Relaxed point defects in Ga12SbP9As2 (P31m)

Each is one defect in a periodic cell, named by the atoms that it adds and removes. Nearby atoms may have rearranged, and its site needn't be the most stable one. Unless it was free, the lattice is the bulk crystal's, which may come from another functional.

One P vacancy (As6Ga36P26Sb3, charge -3), loosely relaxed in r2SCAN+rVV10:
71
Lattice="10.1138 5.8392 0 0 11.6785 0 0 0 12.8495" pbc="T T T"
Ga 10.04 9.601 0.02
Ga 3.345 9.708 0.022
Ga 3.361 13.61 0.031
Ga 10.083 13.563 0.046
Ga 6.731 15.564 0.014
Ga 6.72 7.765 0.065
P 6.748 3.932 2.407
P 6.953 7.861 2.415
Ga 9.972 9.358 2.438
P 3.285 9.691 2.409
P 3.435 13.563 2.422
P 10.035 13.552 2.446
Sb 3.318 5.712 2.474
Sb 9.919 6.257 2.526
Sb 6.703 11.67 2.456
Ga 5.832 5.947 3.198
Ga 2.107 7.853 3.24
Ga 5.5 9.516 3.198
Ga 2.287 11.655 3.197
Ga 8.969 15.551 3.207
Ga 2.064 3.553 3.33
Ga 9.115 11.455 3.32
Ga 5.562 13.784 3.269
P 9.02 7.793 5.502
P 5.665 5.859 5.592
P 2.224 7.786 5.626
P 5.613 9.689 5.595
P 2.258 11.662 5.604
P 5.614 13.645 5.639
P 9.004 15.576 5.606
P 2.262 3.863 5.685
P 8.994 11.663 5.686
Ga 6.763 3.91 6.374
Ga 3.399 5.83 6.396
Ga 10.091 5.907 6.406
Ga 6.847 7.788 6.352
Ga 3.378 9.726 6.376
Ga 10.093 9.665 6.409
Ga 6.732 11.657 6.399
Ga 3.369 13.6 6.404
Ga 10.089 13.626 6.397
P 3.365 5.816 8.818
As 6.706 7.767 8.796
As 3.355 9.697 8.828
As 10.109 9.696 8.844
P 0.001 11.632 8.821
P 6.716 11.651 8.822
As 3.367 13.58 8.839
As 10.094 13.602 8.836
As 6.746 15.556 8.828
Ga 8.98 7.69 9.63
Ga 2.271 3.898 9.674
Ga 5.56 5.825 9.684
Ga 2.254 7.71 9.688
Ga 5.623 9.743 9.689
Ga 2.184 11.642 9.703
Ga 8.922 11.644 9.672
Ga 5.639 13.566 9.684
Ga 9.013 15.588 9.712
P 8.921 7.706 11.944
P 2.205 3.841 12.02
P 5.594 5.821 12.044
P 5.593 9.701 12.045
P 8.993 11.623 12.02
P 5.608 13.618 12.043
P 2.22 7.759 12.052
P 2.23 11.657 12.062
P 8.988 15.533 12.079
Ga 3.333 5.782 12.748
Ga 6.744 11.657 12.738
Ga 10.088 5.832 12.833

One P vacancy (As6Ga36P26Sb3, charge +1), loosely relaxed in r2SCAN+rVV10:
71
Lattice="10.1138 5.8392 0 0 11.6785 0 0 0 12.8495" pbc="T T T"
Ga 0.035 7.794 0.008
Ga 6.733 7.815 0.012
Ga 3.365 13.604 0.037
P 3.274 1.993 2.428
Sb 3.344 5.816 2.431
Sb 10.091 5.878 2.437
P 0.038 7.685 2.405
P 6.826 7.832 2.408
P 3.378 9.741 2.378
Sb 6.804 11.676 2.433
P 6.735 15.557 2.392
Ga 1.899 3.783 3.303
Ga 5.851 5.838 3.29
Ga 2.187 7.946 3.272
Ga 9.061 8.151 3.295
Ga 5.537 9.6 3.26
Ga 9.287 11.443 3.298
Ga 2.406 11.663 3.267
Ga 5.489 13.783 3.28
Ga 8.89 15.35 3.283
P 5.652 5.841 5.636
P 2.243 7.815 5.628
P 5.597 9.713 5.622
P 2.273 11.669 5.627
P 5.598 13.651 5.63
P 8.974 15.536 5.633
P 2.206 3.872 5.653
P 8.989 7.816 5.652
P 9.022 11.653 5.653
Ga 6.74 3.891 6.415
Ga 3.369 5.852 6.379
Ga 0.013 7.777 6.395
Ga 6.741 7.801 6.398
Ga 3.372 9.735 6.414
Ga 0.009 11.667 6.38
Ga 6.728 11.673 6.378
Ga 3.361 13.616 6.39
Ga 10.108 9.726 6.487
P 3.38 5.837 8.795
As 0.006 7.786 8.824
As 6.734 7.79 8.827
As 3.375 9.727 8.836
P 0.003 11.653 8.796
P 6.726 11.678 8.798
As 3.373 13.61 8.821
As 6.744 15.567 8.847
As 0.002 3.887 8.894
Ga 2.309 3.928 9.631
Ga 2.277 7.734 9.649
Ga 9.006 7.703 9.628
Ga 8.918 11.702 9.627
Ga 5.574 5.843 9.666
Ga 5.643 9.774 9.658
Ga 2.195 11.674 9.653
Ga 5.639 13.581 9.671
Ga 9.014 15.6 9.673
P 2.311 3.89 12.014
P 5.646 5.856 12.039
P 2.253 7.807 12.012
P 8.968 7.756 12.009
P 5.612 9.732 12.022
P 2.268 11.682 12.02
P 8.965 11.738 12.007
P 5.601 13.645 12.045
P 8.996 15.559 12.047
Ga 0.006 3.909 12.289
Ga 3.388 5.881 12.717
Ga 0.031 11.665 12.726
Ga 6.712 11.681 12.729
Ga 6.746 3.899 12.848
Ga 3.374 9.74 12.836

One P vacancy (As6Ga36P26Sb3, charge -1), loosely relaxed in r2SCAN+rVV10:
71
Lattice="10.1138 5.8392 0 0 11.6785 0 0 0 12.8495" pbc="T T T"
Ga 0.045 7.723 0.042
Ga 6.835 7.824 0.001
Ga 0.331 3.808 0.235
P 3.293 1.981 2.347
Sb 3.34 5.798 2.395
P 6.768 7.86 2.406
P 3.255 9.726 2.375
Sb 6.691 11.692 2.434
P 10.061 13.413 2.446
P 6.737 15.566 2.394
Sb 9.992 6.023 2.473
Ga 1.651 3.742 2.681
Ga 5.426 9.606 3.233
Ga 2.334 11.701 3.219
Ga 5.83 5.847 3.273
Ga 2.106 7.885 3.257
Ga 8.934 8.455 3.335
Ga 5.454 13.807 3.267
Ga 8.912 15.365 3.271
Ga 9.102 11.248 3.372
P 2.111 3.877 5.381
P 5.626 5.849 5.626
P 2.212 7.818 5.623
P 5.572 9.724 5.618
P 2.243 11.677 5.598
P 5.57 13.665 5.626
P 8.964 15.55 5.64
P 8.945 7.84 5.663
P 8.97 11.681 5.703
Ga 3.289 2.006 6.298
Ga 3.308 5.8 6.294
Ga 6.724 3.9 6.409
Ga 10.095 5.859 6.384
Ga 6.717 7.812 6.422
Ga 3.349 9.746 6.408
Ga 6.709 11.685 6.422
Ga 10.096 13.622 6.422
Ga 0 3.903 6.461
P 3.397 5.834 8.743
As 3.374 9.732 8.838
P 6.767 11.653 8.844
As 3.382 13.62 8.755
As 6.771 15.563 8.844
P 10.108 17.504 8.813
As 0.062 3.883 8.871
As 6.773 7.801 8.854
As 10.111 13.599 8.861
Ga 2.35 3.933 9.634
Ga 5.593 5.845 9.643
Ga 2.285 7.721 9.645
Ga 2.197 11.693 9.644
Ga 5.653 13.566 9.641
Ga 9.061 7.75 9.705
Ga 5.641 9.768 9.691
Ga 8.978 11.63 9.746
Ga 9.04 15.595 9.708
P 2.437 3.893 11.958
P 5.735 5.872 12.014
P 2.28 7.794 12.013
P 2.284 11.69 12.012
P 5.7 13.611 12.011
P 9.095 7.841 12.078
P 5.645 9.731 12.052
P 9.128 11.567 12.132
P 9.044 15.534 12.08
Ga 3.481 5.878 12.688
Ga 6.838 11.66 12.724
Ga 3.383 9.74 12.83
Ga 0.032 11.683 12.756
Ga 3.465 13.601 12.821
Ga 6.783 15.572 12.84

One P vacancy (As6Ga36P26Sb3, charge -2, atomic moments summing to 0.6 μB), loosely relaxed in r2SCAN+rVV10:
71
Lattice="10.1138 5.8392 0 0 11.6785 0 0 0 12.8495" pbc="T T T"
Ga 3.351 1.942 0.02
Ga 6.738 7.765 0.024
Ga 10.013 9.594 0.031
Ga 3.358 9.715 0
Ga 10.094 13.564 0.02
Ga 6.732 15.556 0.005
P 6.742 3.915 2.403
Sb 3.345 5.772 2.447
P 7.009 7.871 2.392
Ga 9.752 9.162 2.447
P 3.341 9.708 2.392
Sb 6.735 11.698 2.422
P 3.367 13.613 2.419
P 10.088 13.562 2.43
Sb 9.963 6.209 2.497
Ga 5.883 5.934 3.234
Ga 5.554 9.548 3.213
Ga 2.333 11.66 3.222
Ga 2.006 3.651 3.341
Ga 2.149 7.896 3.258
Ga 9.156 11.493 3.343
Ga 5.521 13.785 3.282
Ga 8.929 15.502 3.255
P 9.009 7.783 5.486
P 5.659 5.845 5.61
P 2.237 7.795 5.635
P 5.615 9.694 5.603
P 2.268 11.662 5.618
P 5.607 13.642 5.643
P 8.991 15.555 5.631
P 2.239 3.865 5.686
P 9.007 11.665 5.693
Ga 6.751 3.898 6.398
Ga 3.387 5.834 6.407
Ga 10.094 5.889 6.402
Ga 6.832 7.782 6.361
Ga 3.383 9.729 6.398
Ga 10.079 9.653 6.427
Ga 6.732 11.658 6.397
Ga 3.364 13.601 6.409
Ga 10.112 13.623 6.416
P 3.359 5.804 8.826
As 6.705 7.763 8.797
As 3.359 9.711 8.843
P 6.723 11.648 8.817
As 3.362 13.591 8.845
As 10.103 13.6 8.85
As 6.738 15.551 8.846
P 10.111 17.468 8.81
As 10.097 9.685 8.85
Ga 8.975 7.678 9.614
Ga 2.253 3.896 9.685
Ga 5.557 5.824 9.684
Ga 2.266 7.714 9.68
Ga 5.633 9.743 9.68
Ga 8.926 11.641 9.665
Ga 2.178 11.656 9.697
Ga 5.636 13.556 9.679
Ga 9.012 15.587 9.703
P 8.927 7.704 11.921
P 2.182 3.849 12.038
P 5.594 5.816 12.049
P 2.227 7.769 12.044
P 5.604 9.706 12.039
P 9.002 11.62 12.017
P 5.599 13.618 12.043
P 2.236 11.663 12.058
P 8.986 15.526 12.073
Ga 3.328 5.792 12.725
Ga 6.751 11.664 12.708
Ga 10.088 5.831 12.788

One As vacancy (As5Ga36P27Sb3, charge -3), loosely relaxed in r2SCAN+rVV10:
71
Lattice="10.1138 5.8392 0 0 11.6785 0 0 0 12.8495" pbc="T T T"
Ga 6.75 7.797 0.001
Ga 0.002 3.907 0.072
P 3.362 1.953 2.366
P 6.746 3.9 2.394
Sb 3.385 5.845 2.37
Sb 10.107 5.881 2.432
P 6.78 7.794 2.426
P 3.367 9.732 2.392
Sb 6.766 11.679 2.377
P 10.111 13.624 2.376
P 0.015 3.922 2.453
Ga 5.528 13.766 3.236
Ga 2.19 3.761 3.305
Ga 5.798 5.853 3.277
Ga 2.153 7.925 3.257
Ga 5.541 9.592 3.269
Ga 2.421 11.684 3.269
Ga 9.167 11.699 3.33
Ga 8.924 15.436 3.274
Ga 8.932 7.986 3.39
P 2.254 3.905 5.635
P 5.68 5.887 5.643
P 2.239 7.823 5.614
P 5.624 9.73 5.628
P 2.281 11.705 5.628
P 5.631 13.666 5.598
P 8.998 15.607 5.641
P 9.052 11.701 5.661
P 9.058 7.951 5.76
Ga 3.399 1.98 6.4
Ga 6.754 3.914 6.404
Ga 3.388 5.845 6.405
Ga 10.112 5.918 6.447
Ga 3.378 9.746 6.392
Ga 6.769 11.706 6.401
Ga 10.11 13.657 6.435
Ga 6.803 7.827 6.46
Ga 0.122 4.056 6.945
P 3.234 5.685 8.805
P 10.078 5.952 8.85
As 3.319 9.635 8.817
P 6.695 11.641 8.796
As 3.374 13.59 8.822
As 6.741 15.558 8.836
As 6.877 7.79 8.887
As 10.014 13.448 8.854
Ga 1.676 3.619 9.38
Ga 8.973 11.032 9.409
Ga 5.52 5.829 9.634
Ga 2.194 7.637 9.615
Ga 5.604 9.718 9.607
Ga 2.19 11.631 9.599
Ga 5.644 13.55 9.636
Ga 9.042 15.594 9.633
Ga 9.374 8.323 9.726
P 2.172 3.867 11.911
P 9.037 11.625 11.925
P 5.619 5.845 12.02
P 2.235 7.792 12.005
P 5.607 9.724 12.009
P 2.252 11.671 12
P 5.611 13.636 12.008
P 8.986 15.567 12.024
P 8.985 7.831 12.068
Ga 3.332 5.792 12.636
Ga 6.796 11.675 12.645
Ga 10.104 5.867 12.698
Ga 3.336 1.98 12.787
Ga 6.739 3.898 12.825
Ga 3.367 9.734 12.83
Ga 10.092 13.584 12.799

One As vacancy (As5Ga36P27Sb3, charge +1), relaxed in r2SCAN+rVV10:
71
Lattice="10.1138 5.8392 0 0 11.6785 0 0 0 12.8495" pbc="T T T"
Ga 6.738 3.894 0.001
Ga 10.11 9.715 0.028
P 6.729 3.891 2.396
Sb 3.362 5.82 2.413
Sb 10.107 5.839 2.402
P 0.004 7.765 2.399
P 6.755 7.78 2.391
P 3.362 9.73 2.384
P 10.103 9.726 2.42
Sb 6.755 11.674 2.424
P 3.372 13.615 2.391
Ga 5.528 9.576 3.248
Ga 8.9 15.413 3.247
Ga 2.152 3.726 3.284
Ga 5.79 5.839 3.259
Ga 2.163 7.931 3.253
Ga 8.903 7.932 3.286
Ga 2.417 11.67 3.255
Ga 9.173 11.663 3.303
Ga 5.527 13.769 3.262
P 5.637 5.844 5.625
P 2.236 7.81 5.614
P 5.606 9.716 5.611
P 2.273 11.683 5.617
P 5.61 13.649 5.628
P 8.982 15.557 5.616
P 2.24 3.874 5.676
P 8.973 7.796 5.671
P 9.011 11.673 5.694
Ga 6.746 3.9 6.393
Ga 3.37 5.86 6.398
Ga 0.01 7.804 6.395
Ga 6.719 7.793 6.408
Ga 3.371 9.736 6.386
Ga 10.112 9.715 6.411
Ga 0.016 11.665 6.402
Ga 6.722 11.677 6.402
Ga 3.384 13.611 6.411
P 0.005 0.037 8.808
As 3.352 1.946 8.833
P 3.324 5.827 8.809
As 0.02 7.77 8.82
As 6.779 7.801 8.83
As 3.378 9.727 8.816
P 6.75 11.656 8.808
As 6.745 15.563 8.821
Ga 2.186 3.911 9.64
Ga 9.106 7.889 9.588
Ga 5.574 5.816 9.677
Ga 2.283 7.754 9.675
Ga 5.636 9.76 9.667
Ga 2.203 11.665 9.656
Ga 8.948 11.674 9.661
Ga 5.649 13.589 9.684
Ga 8.996 15.62 9.686
P 2.211 3.879 12.002
P 5.633 5.837 12.029
P 2.246 7.799 12.029
P 8.998 7.821 11.973
P 5.607 9.721 12.027
P 2.26 11.673 12.015
P 9.013 11.65 12.013
P 5.613 13.634 12.035
P 8.981 15.561 12.038
Ga -0.001 0.018 12.679
Ga 3.363 5.834 12.689
Ga 6.746 11.67 12.697
Ga 0.009 7.778 12.839
Ga 6.755 7.794 12.829
Ga 3.368 9.736 12.845
Ga 3.361 13.617 12.831

One As vacancy (As5Ga36P27Sb3, charge -1), loosely relaxed in r2SCAN+rVV10:
71
Lattice="10.1138 5.8392 0 0 11.6785 0 0 0 12.8495" pbc="T T T"
Ga 3.378 13.6 0.015
Ga 0.013 3.878 0.059
Sb 6.741 11.692 2.339
P 10.108 13.628 2.325
P 3.327 1.962 2.435
P 6.722 3.906 2.398
Sb 3.355 5.812 2.437
Sb 10.1 5.892 2.438
P 6.764 7.783 2.416
P 3.368 9.727 2.389
P 10.079 9.773 2.445
Ga 2.146 7.927 3.236
Ga 5.542 9.594 3.246
Ga 5.507 13.777 3.241
Ga 8.906 15.439 3.227
Ga 5.777 5.853 3.292
Ga 2.414 11.665 3.277
Ga 9.132 11.731 3.265
Ga 2.095 3.758 3.391
Ga 8.899 7.995 3.375
P 2.216 7.839 5.601
P 5.601 9.743 5.607
P 2.261 11.715 5.636
P 8.928 11.844 5.589
P 5.542 13.718 5.606
P 8.956 15.658 5.598
P 5.601 5.889 5.662
P 2.064 3.936 5.792
P 8.984 7.965 5.762
Ga 3.315 2.008 6.437
Ga 6.723 3.936 6.391
Ga 10.106 5.929 6.413
Ga 3.363 9.754 6.382
Ga 6.663 11.752 6.364
Ga 10.096 13.745 6.379
Ga 3.311 5.859 6.45
Ga 6.734 7.826 6.46
Ga 9.889 10.029 6.807
As 0.007 7.76 8.795
As 3.44 9.608 8.808
P 0.069 11.65 8.815
P 6.743 11.653 8.755
As 6.743 15.562 8.821
P 3.232 5.664 8.856
As 6.977 7.793 8.88
As 3.395 13.55 8.856
Ga 9.103 11.354 9.132
Ga 2.275 7.654 9.639
Ga 5.712 9.713 9.632
Ga 2.279 11.557 9.64
Ga 1.859 3.593 9.709
Ga 5.555 5.823 9.659
Ga 9.516 7.96 9.673
Ga 5.676 13.557 9.666
Ga 9.006 15.596 9.662
P 9.082 11.552 11.776
P 5.643 5.828 12.033
P 2.267 7.77 12.012
P 9.041 7.79 12.032
P 5.633 9.698 12.014
P 2.284 11.642 12.026
P 5.635 13.614 12.028
P 8.993 15.538 12.026
P 2.238 3.839 12.064
Ga 6.84 11.645 12.593
Ga 3.375 5.802 12.703
Ga 0.024 11.663 12.71
Ga 10.113 13.539 12.734
Ga 6.785 7.777 12.836
Ga 3.39 9.711 12.842
Ga 6.749 15.558 12.843

One As vacancy (As5Ga36P27Sb3, charge -2, atomic moments summing to 0.5 μB), loosely relaxed in r2SCAN+rVV10:
71
Lattice="10.1138 5.8392 0 0 11.6785 0 0 0 12.8495" pbc="T T T"
Ga 10.109 9.754 0.07
P 3.375 13.621 2.35
P 0.027 3.906 2.449
Sb 3.385 5.839 2.356
Sb 10.104 5.871 2.413
P 6.779 7.795 2.421
P 3.363 9.729 2.389
Sb 6.774 11.67 2.417
P 10.11 13.608 2.408
P 6.751 15.575 2.398
Ga 5.535 13.763 3.239
Ga 2.206 3.746 3.273
Ga 5.801 5.849 3.262
Ga 2.159 7.92 3.257
Ga 5.533 9.585 3.269
Ga 2.417 11.681 3.253
Ga 8.927 15.429 3.278
Ga 8.937 7.972 3.364
Ga 9.184 11.662 3.36
P 2.336 3.879 5.604
P 5.699 5.876 5.628
P 2.25 7.808 5.615
P 5.627 9.718 5.628
P 2.291 11.695 5.614
P 5.665 13.64 5.601
P 9.016 15.567 5.648
P 9.074 7.902 5.739
P 9.095 11.627 5.725
Ga 0.019 0.04 6.446
Ga 3.418 5.852 6.391
Ga 6.81 7.82 6.434
Ga 3.38 9.738 6.386
Ga 6.79 11.674 6.415
Ga 3.44 13.619 6.395
Ga 6.767 15.581 6.395
Ga 0.016 7.778 6.451
Ga 0.238 3.92 6.838
P 3.265 5.734 8.788
P 10.061 6.001 8.847
As 3.283 9.669 8.811
P 6.678 11.639 8.814
As 3.369 13.604 8.812
As 6.741 15.559 8.827
As 6.809 7.81 8.861
As 10.014 13.438 8.873
Ga 1.759 3.737 9.283
Ga 5.535 5.821 9.642
Ga 2.194 7.661 9.627
Ga 5.556 9.736 9.627
Ga 8.907 11.125 9.606
Ga 2.166 11.666 9.61
Ga 9.028 15.613 9.647
Ga 9.197 8.384 9.678
Ga 5.639 13.565 9.653
P 2.138 3.874 11.86
P 5.613 5.848 12.019
P 2.226 7.797 12.011
P 8.978 7.858 12.038
P 5.592 9.733 12.023
P 2.247 11.68 12
P 9.005 11.66 12.009
P 5.601 13.646 12.02
P 8.981 15.575 12.031
Ga 3.318 5.79 12.619
Ga 10.097 5.884 12.676
Ga 6.756 11.685 12.691
Ga 3.321 1.991 12.771
Ga 6.733 3.905 12.835
Ga 6.743 7.807 12.847
Ga 3.355 9.738 12.835
Ga 10.097 13.611 12.835

One As vacancy (As5Ga36P27Sb3, charge -4, atomic moments summing to 0.5 μB), loosely relaxed in r2SCAN+rVV10:
71
Lattice="10.1138 5.8392 0 0 11.6785 0 0 0 12.8495" pbc="T T T"
Ga 10.112 9.747 0.067
P 3.367 1.951 2.386
Sb 3.381 5.842 2.375
Sb 10.109 5.866 2.411
P 0.001 7.777 2.386
P 6.768 7.789 2.414
P 3.367 9.733 2.386
Sb 6.761 11.679 2.378
P 6.746 15.571 2.391
P 0.009 3.91 2.453
Ga 2.182 3.76 3.323
Ga 5.798 5.845 3.277
Ga 2.157 7.926 3.265
Ga 5.54 9.589 3.273
Ga 2.419 11.682 3.274
Ga 9.161 11.688 3.335
Ga 5.531 13.764 3.262
Ga 8.924 15.428 3.277
Ga 8.919 7.96 3.362
P 5.673 5.876 5.64
P 2.24 7.821 5.622
P 5.623 9.722 5.633
P 2.275 11.705 5.632
P 5.616 13.655 5.622
P 8.993 15.582 5.642
P 2.224 3.908 5.654
P 9.038 7.909 5.714
P 9.055 11.674 5.664
Ga 3.376 1.992 6.426
Ga 6.748 3.905 6.416
Ga 3.387 5.841 6.415
Ga 10.103 5.898 6.446
Ga 3.376 9.749 6.403
Ga 6.776 11.699 6.417
Ga 10.107 13.633 6.442
Ga 6.802 7.812 6.462
Ga 0.065 3.982 6.987
P 3.293 5.726 8.805
P 10.068 5.925 8.843
As 3.331 9.681 8.827
P 6.754 11.646 8.812
As 6.735 15.552 8.846
As 3.322 1.995 8.85
As 6.885 7.799 8.886
As 10.025 13.44 8.86
Ga 1.603 3.755 9.41
Ga 9.089 11 9.398
Ga 5.536 5.86 9.608
Ga 2.217 7.662 9.594
Ga 9.389 8.308 9.644
Ga 5.629 9.74 9.596
Ga 2.182 11.677 9.591
Ga 5.616 13.535 9.619
Ga 9.056 15.572 9.612
P 2.178 3.865 11.941
P 9.041 11.638 11.94
P 5.618 5.848 12.006
P 2.237 7.795 11.996
P 8.985 7.84 12.028
P 5.615 9.726 12.003
P 2.252 11.682 11.998
P 5.607 13.635 12.005
P 8.99 15.563 12.014
Ga 3.334 5.792 12.638
Ga 6.802 11.682 12.644
Ga 10.095 5.875 12.677
Ga 3.34 1.987 12.809
Ga 6.738 3.899 12.809
Ga 6.76 7.792 12.836
Ga 3.369 9.738 12.815
Ga 10.095 13.585 12.808

One Sb vacancy (As6Ga36P27Sb2, charge -3), loosely relaxed in r2SCAN+rVV10:
71
Lattice="10.1138 5.8392 0 0 11.6785 0 0 0 12.8495" pbc="T T T"
Ga 3.399 1.962 0.019
Ga 0.002 3.919 0.028
Ga 6.767 7.813 0.004
Ga 6.81 3.945 0.054
Ga 0.008 7.857 0.055
Ga 0.159 0.184 0.509
Sb 3.325 5.748 2.393
P 6.725 7.755 2.388
P 10.039 9.55 2.407
P 3.337 9.697 2.372
Sb 6.733 11.662 2.416
P 3.238 13.454 2.396
P 10.066 13.734 2.441
P 6.882 15.604 2.441
Ga 1.671 11.365 2.89
Ga 9.015 7.218 2.955
Ga 2.108 3.641 3.209
Ga 5.752 5.805 3.211
Ga 2.147 7.872 3.205
Ga 5.508 9.556 3.244
Ga 9.179 11.638 3.225
Ga 5.497 13.767 3.23
Ga 9.293 16.031 3.292
P 9.003 7.731 5.508
P 2.156 11.674 5.471
P 2.222 3.864 5.597
P 5.633 5.838 5.608
P 2.223 7.802 5.602
P 5.594 9.71 5.616
P 9.013 11.676 5.615
P 5.588 13.658 5.617
P 8.987 15.591 5.661
Ga 6.793 7.778 6.349
Ga 10.079 9.675 6.344
Ga 3.313 9.787 6.331
Ga 3.317 13.569 6.331
Ga 6.753 3.904 6.409
Ga 3.362 5.84 6.369
Ga 6.735 11.686 6.365
Ga 10.099 13.65 6.401
Ga 10.106 5.852 6.491
P 3.371 5.838 8.791
As 6.771 7.784 8.806
As 10.107 9.732 8.805
As 3.36 9.755 8.792
P 6.749 11.684 8.801
As 3.385 13.623 8.793
P 0.02 0.032 8.883
As 10.095 13.671 8.86
As 6.793 15.581 8.865
Ga 2.268 3.925 9.646
Ga 2.273 7.753 9.648
Ga 5.641 9.767 9.635
Ga 5.577 5.845 9.654
Ga 2.222 11.698 9.721
Ga 8.956 11.69 9.675
Ga 5.654 13.6 9.674
Ga 9.026 7.762 9.75
Ga 9.058 15.68 9.825
P 2.252 3.901 12.009
P 5.651 5.862 12.017
P 2.25 7.824 12.012
P 5.633 9.743 12.004
P 9.027 11.731 12.045
P 5.657 13.691 12.045
P 9.032 7.802 12.094
P 2.281 11.718 12.056
P 9.088 15.73 12.215
Ga 3.383 5.862 12.683
Ga 6.757 11.704 12.7
Ga 3.392 9.759 12.841

One Sb vacancy (As6Ga36P27Sb2, charge +1), loosely relaxed in r2SCAN+rVV10:
71
Lattice="10.1138 5.8392 0 0 11.6785 0 0 0 12.8495" pbc="T T T"
Ga 10.112 17.495 0.075
P 3.331 1.943 2.381
P 0.032 3.873 2.378
P 6.771 3.927 2.374
Sb 3.375 5.838 2.379
P 0.022 7.813 2.374
P 6.731 7.758 2.379
P 3.339 9.714 2.381
Sb 6.743 11.682 2.383
Ga 8.891 7.94 3.242
Ga 2.349 11.66 3.221
Ga 8.997 15.559 3.16
Ga 2.183 3.763 3.282
Ga 5.769 5.827 3.276
Ga 2.168 7.905 3.273
Ga 5.538 9.609 3.284
Ga 9.136 11.679 3.285
Ga 5.549 13.754 3.282
P 2.237 3.878 5.636
P 5.634 5.84 5.632
P 2.24 7.799 5.628
P 8.996 7.77 5.594
P 5.606 9.708 5.636
P 2.227 11.679 5.584
P 9.012 11.677 5.637
P 5.609 13.644 5.635
P 9 15.589 5.554
Ga 3.36 1.941 6.388
Ga 0.002 3.88 6.398
Ga 6.762 3.904 6.38
Ga 3.37 5.841 6.406
Ga -0.001 7.806 6.374
Ga 6.751 7.775 6.398
Ga 3.355 9.736 6.385
Ga 6.74 11.677 6.399
Ga 10.109 17.504 6.432
P 3.369 5.829 8.8
As 6.767 7.783 8.843
As 3.357 9.743 8.828
As 10.098 9.701 8.842
P 6.734 11.67 8.804
As 3.354 13.6 8.831
As 10.098 13.637 8.818
As 6.765 15.566 8.826
P 10.108 17.505 8.837
Ga 2.267 3.926 9.64
Ga 5.571 5.835 9.636
Ga 2.266 7.738 9.632
Ga 5.635 9.766 9.645
Ga 8.937 11.674 9.637
Ga 5.639 13.582 9.639
Ga 9.029 7.708 9.733
Ga 2.171 11.67 9.714
Ga 9.024 15.62 9.712
P 2.243 3.888 12.005
P 5.63 5.846 12
P 2.241 7.803 11.998
P 5.614 9.729 12.015
P 9.005 11.677 12.005
P 5.607 13.642 12.008
P 9.001 7.768 12.138
P 2.236 11.678 12.117
P 8.989 15.573 12.108
Ga 3.37 5.848 12.665
Ga 6.745 11.689 12.672
Ga 3.373 1.967 12.835
Ga 0.014 3.908 12.832
Ga 6.718 3.904 12.833
Ga 0.015 7.768 12.833
Ga 6.723 7.788 12.835
Ga 3.38 9.716 12.837

One Sb vacancy (As6Ga36P27Sb2, charge -1), loosely relaxed in r2SCAN+rVV10:
71
Lattice="10.1138 5.8392 0 0 11.6785 0 0 0 12.8495" pbc="T T T"
Ga 6.805 3.939 0.004
Ga 0.029 7.814 0.049
Ga 6.814 7.761 0.035
Ga 0.04 3.862 0.052
Ga 0.375 11.644 0.407
P 3.32 1.932 2.346
P 3.343 9.734 2.348
P 6.675 3.94 2.393
Sb 3.222 5.846 2.376
P 6.694 7.74 2.418
P 10.027 9.52 2.437
Sb 6.734 11.671 2.393
P 10.013 13.83 2.439
Ga 1.978 11.652 2.715
Ga 2.09 3.713 3.238
Ga 5.628 5.842 3.242
Ga 8.906 7.314 3.234
Ga 2.085 7.973 3.228
Ga 8.877 15.958 3.236
Ga 5.519 9.587 3.27
Ga 9.145 11.656 3.276
Ga 5.51 13.739 3.268
P 2.114 11.686 5.358
P 2.205 3.884 5.609
P 5.596 5.851 5.628
P 2.206 7.816 5.601
P 8.959 7.765 5.618
P 5.583 9.717 5.63
P 9.002 11.684 5.648
P 5.58 13.646 5.629
P 8.95 15.614 5.617
Ga 3.293 9.803 6.286
Ga 3.291 13.574 6.284
Ga 6.721 3.918 6.41
Ga 3.34 5.852 6.395
Ga 6.739 7.78 6.414
Ga 10.083 9.701 6.4
Ga 6.726 11.681 6.398
Ga 10.085 13.667 6.384
Ga 10.095 5.853 6.459
P 3.364 5.839 8.801
As 3.38 9.746 8.756
P 6.763 11.668 8.815
As 3.379 13.613 8.754
As 10.094 13.651 8.844
As 6.804 7.766 8.865
As 10.098 9.691 8.859
P 0.054 11.668 8.861
As 6.798 15.582 8.86
Ga 2.272 3.917 9.635
Ga 2.271 7.762 9.631
Ga 5.654 9.751 9.634
Ga 5.659 13.588 9.627
Ga 5.57 5.84 9.654
Ga 2.254 11.68 9.681
Ga 8.967 11.672 9.687
Ga 9.077 7.676 9.818
Ga 9.072 15.656 9.798
P 2.272 3.89 12.001
P 5.659 5.855 12.017
P 2.263 7.82 11.999
P 5.702 9.697 12.005
P 2.424 11.692 12.017
P 5.705 13.672 11.996
P 9.06 11.675 12.061
P 9.127 7.667 12.232
P 9.113 15.676 12.206
Ga 3.39 5.857 12.667
Ga 6.783 11.684 12.677
Ga 3.469 9.707 12.819
Ga 3.47 13.674 12.813
